Relaxed crystal structures

Ba3Ag2S4 (C2/m), relaxed in r2SCAN+rVV10:
{"group": "C2/m", "cell": {"a": 14.461, "b": 4.246, "c": 9.272, "beta": 124.04}, "sites": [["Ag", "4i", 0.3161, 0, 0.625], ["Ba", "2a", 0, 0, 0], ["Ba", "4i", 0.3662, 0, 0.278], ["S", "4i", 0.0833, 0, 0.4015], ["S", "4i", 0.32, 0, 0.9065]]}

BaAg2S2 (P-3m1), no spin, relaxed in r2SCAN+rVV10:
{"group": "P-3m1", "cell": {"a": 4.355, "c": 7.198}, "sites": [["Ba", "1a", 0, 0, 0], ["Ag", "2d", "1/3", "2/3", 0.6246], ["S", "2d", "1/3", "2/3", 0.2561]]}
